Relaxed crystal structures

SrIn2O4 (P21/c), relaxed in r2SCAN:
{"group": "P2_1/c", "cell": {"a": 8.314, "b": 9.038, "c": 11.229, "beta": 85.22}, "sites": [["Sr", "4e", 0.012, 0.1781, 0.4058], ["Sr", "4e", 0.5223, 0.8476, 0.114], ["In", "4e", 0.168, 0.018, 0.1578], ["In", "4e", 0.2102, 0.6405, 0.345], ["In", "4e", 0.2355, 0.1336, 0.6471], ["In", "4e", 0.3891, 0.5067, 0.8883], ["O", "4e", 0.0667, 0.0373, 0.7805], ["O", "4e", 0.044, 0.2068, 0.0945], ["O", "4e", 0.1761, 0.5052, 0.0027], ["O", "4e", 0.279, 0.8437, 0.2621], ["O", "4e", 0.295, 0.5549, 0.5017], ["O", "4e", 0.2759, 0.1732, 0.2716], ["O", "4e", 0.3924, -0.0224, 0.7325], ["O", "4e", 0.454, 0.1566, 0.5281]]}
